Relaxed structures: P42/nmc ZrO2(100) on F-43m CdTe(110)

3 cells of ZrO2(100) on 2 of CdTe(110), with [011] along [001]; the film is strained by +4.8% and +2.5% in the plane and −2.8% along its normal. The learned potential PET-MAD placed the film on the substrate, for up to three pairs of terminations. DFT then relaxed up to 6 Å on each side of the interface, with the rest of the substrate held and the rest of the film rigid, and the same atoms of each slab alone.

The strained slab of P42/nmc ZrO2(100) alone (66 O and 33 Zr atoms), relaxed in r2SCAN+rVV10:
99
Lattice="0 6.5269 0 -9.2304 0 0 0 0 30.72" pbc="T T F"
O -5.563 1.924 6.587
O -0.46 2.11 6.616
O -2.485 4.104 6.588
O -6.613 4.285 6.617
O -8.638 6.279 6.591
O -3.537 6.462 6.615
Zr -1.425 0.277 6.859
Zr -7.578 2.451 6.859
Zr -4.501 4.629 6.858
Zr -4.52 1.231 8.139
Zr -1.443 3.406 8.139
Zr -7.595 5.581 8.141
O -2.348 1.464 8.324
O -8.502 3.64 8.323
O -5.424 5.816 8.323
O -7.263 1.273 8.406
O -4.189 3.449 8.404
O -1.114 5.624 8.406
O -5.194 1.693 10.067
O -2.119 3.867 10.066
O -8.272 6.043 10.067
Zr -1.377 0.078 10.206
O -0.385 1.851 10.202
Zr -7.53 2.254 10.206
O -6.54 4.027 10.201
Zr -4.453 4.429 10.206
O -3.462 6.202 10.203
Zr -4.486 0.978 11.855
O -6.993 1.264 11.855
O -2.387 1.275 11.854
Zr -1.409 3.154 11.855
O -3.916 3.439 11.855
O -8.541 3.451 11.854
Zr -7.562 5.33 11.855
O -5.464 5.626 11.854
O -0.84 5.615 11.855
O -0.472 1.837 13.601
O -5.092 1.851 13.602
Zr -7.606 2.131 13.604
O -6.626 4.013 13.601
O -2.016 4.027 13.602
Zr -4.529 4.307 13.604
O -8.169 6.202 13.602
O -3.549 6.188 13.601
Zr -1.452 6.482 13.604
O -6.993 1.264 15.35
O -2.387 1.275 15.349
O -3.916 3.439 15.35
O -8.541 3.451 15.349
O -5.464 5.626 15.349
O -0.84 5.615 15.35
Zr -4.486 0.978 15.35
Zr -1.409 3.154 15.35
Zr -7.562 5.33 15.35
O -0.472 1.837 17.096
O -5.092 1.851 17.097
Zr -7.606 2.131 17.099
O -6.626 4.013 17.096
O -2.016 4.027 17.097
Zr -4.529 4.307 17.099
O -8.169 6.202 17.097
O -3.549 6.188 17.096
Zr -1.452 6.482 17.099
Zr -4.486 0.978 18.845
O -6.993 1.264 18.845
O -2.387 1.275 18.844
Zr -1.409 3.154 18.845
O -3.916 3.439 18.845
O -8.541 3.451 18.844
Zr -7.562 5.33 18.845
O -5.464 5.626 18.844
O -0.84 5.615 18.845
O -0.462 1.777 20.448
O -6.616 3.953 20.448
O -3.539 6.128 20.448
Zr -7.679 2.158 20.473
Zr -4.602 4.333 20.473
Zr -1.525 6.509 20.473
O -5.031 1.837 20.634
O -1.954 4.013 20.634
O -8.108 6.188 20.634
O -7.075 1.458 22.347
O -3.998 3.634 22.347
O -0.921 5.809 22.347
O -2.552 1.466 22.4
O -8.705 3.642 22.4
O -5.628 5.817 22.4
Zr -4.742 1.335 22.65
Zr -1.665 3.511 22.65
Zr -7.819 5.686 22.65
Zr -1.75 0.279 23.847
Zr -7.904 2.455 23.847
Zr -4.827 4.63 23.847
O -3.876 0.071 24.144
O -8.523 0.299 24.139
O -0.799 2.246 24.144
O -5.446 2.475 24.139
O -6.953 4.422 24.144
O -2.369 4.65 24.139
